Relaxed structures: NiAl(110) on VC(001) (rock salt structure)

The metal film is strained to fit the substrate, and the learned potential PET-MAD placed it. DFT then relaxed the substrate's upper half and the film's two nearest planes, with the rest of the film rigid.

The substrate's slab alone (36 C and 36 V atoms), relaxed in r2SCAN+rVV10:
72
Lattice="2.9262 5.8524 0 -11.7048 2.9262 0 0 0 25.5109" pbc="T T F"
C -4.39 1.463 5.5
C -1.464 1.463 5.5
C -10.242 4.389 5.5
C -7.316 4.389 5.5
C -4.39 4.389 5.5
C -1.464 4.389 5.5
C 1.462 4.389 5.5
C -7.316 7.315 5.5
C -4.39 7.315 5.5
V 0 0 5.676
V -8.779 2.926 5.676
V -5.853 2.926 5.676
V -2.927 2.926 5.676
V 0 2.926 5.676
V -8.779 5.852 5.676
V -5.853 5.852 5.676
V -2.927 5.852 5.676
V 0 5.852 5.676
C 0 0 7.616
V -4.389 1.463 7.616
V -1.463 1.463 7.616
C -8.779 2.926 7.616
C -5.852 2.926 7.616
C -2.926 2.926 7.616
C 0 2.926 7.616
V -10.242 4.389 7.616
V -7.316 4.389 7.616
V -4.389 4.389 7.616
V -1.463 4.389 7.616
V 1.463 4.389 7.616
C -8.779 5.853 7.616
C -5.852 5.853 7.616
C -2.926 5.853 7.616
C 0 5.853 7.616
V -7.316 7.316 7.616
V -4.389 7.316 7.616
V 0.001 0.001 9.634
V -8.778 2.927 9.634
V -5.852 2.927 9.634
V -2.926 2.927 9.634
V 0.001 2.927 9.634
V -8.778 5.853 9.634
V -5.852 5.853 9.634
V -2.926 5.853 9.634
V 0.001 5.853 9.634
C -4.389 1.464 9.719
C -1.462 1.464 9.719
C -10.241 4.39 9.719
C -7.315 4.39 9.719
C -4.389 4.39 9.719
C -1.462 4.39 9.719
C 1.464 4.39 9.719
C -7.315 7.316 9.719
C -4.389 7.316 9.719
V -4.389 1.464 11.632
V -1.462 1.464 11.632
V -10.241 4.39 11.632
V -7.315 4.39 11.632
V -4.389 4.39 11.632
V -1.462 4.39 11.632
V 1.464 4.39 11.632
V -7.315 7.316 11.632
V -4.389 7.316 11.632
C 0.001 0.001 11.799
C -8.778 2.927 11.799
C -5.852 2.927 11.799
C -2.926 2.927 11.799
C 0.001 2.927 11.799
C -8.778 5.853 11.799
C -5.852 5.853 11.799
C -2.926 5.853 11.799
C 0.001 5.853 11.799

The strained film alone (28 Al and 28 Ni atoms), relaxed in r2SCAN+rVV10:
56
Lattice="2.9262 5.8524 0 -11.7048 2.9262 0 0 0 25.5109" pbc="T T F"
Al -5.256 1.617 13.912
Al -2.748 2.871 13.912
Al -9.854 3.707 13.912
Al -0.239 4.125 13.912
Al -7.346 4.961 13.912
Al 2.269 5.379 13.912
Al -4.838 6.215 13.912
Ni -0.449 1.826 14.17
Ni -7.555 2.662 14.17
Ni -5.047 3.916 14.17
Ni -2.539 5.17 14.17
Ni -9.645 6.006 14.17
Ni -0.031 6.424 14.17
Ni -7.137 7.26 14.17
Al -1.702 1.197 16.091
Ni -4.001 2.243 16.099
Al 0.806 2.451 16.091
Ni -11.108 3.079 16.099
Al -6.3 3.287 16.091
Ni -1.493 3.497 16.099
Ni -8.6 4.333 16.099
Al -3.792 4.542 16.091
Ni 1.015 4.751 16.099
Ni -6.092 5.587 16.099
Al -1.284 5.796 16.091
Al -8.391 6.632 16.091
Ni -3.583 6.841 16.099
Al -5.882 7.886 16.091
Al -5.255 1.614 18.132
Ni -0.448 1.823 18.132
Ni -7.554 2.659 18.132
Al -2.747 2.868 18.132
Al -9.853 3.704 18.132
Ni -5.046 3.913 18.132
Al -0.239 4.122 18.132
Al -7.345 4.958 18.132
Ni -2.538 5.167 18.132
Al 2.27 5.376 18.132
Ni -9.644 6.003 18.132
Al -4.837 6.212 18.132
Ni -0.03 6.421 18.132
Ni -7.136 7.257 18.132
Al -1.702 1.196 20.152
Ni -4.001 2.241 20.152
Al 0.807 2.45 20.152
Ni -11.107 3.077 20.152
Al -6.3 3.286 20.152
Ni -1.493 3.495 20.152
Ni -8.599 4.331 20.152
Al -3.792 4.54 20.152
Ni 1.016 4.749 20.152
Ni -6.091 5.585 20.152
Al -1.284 5.794 20.152
Al -8.39 6.63 20.152
Ni -3.583 6.839 20.152
Al -5.882 7.884 20.152
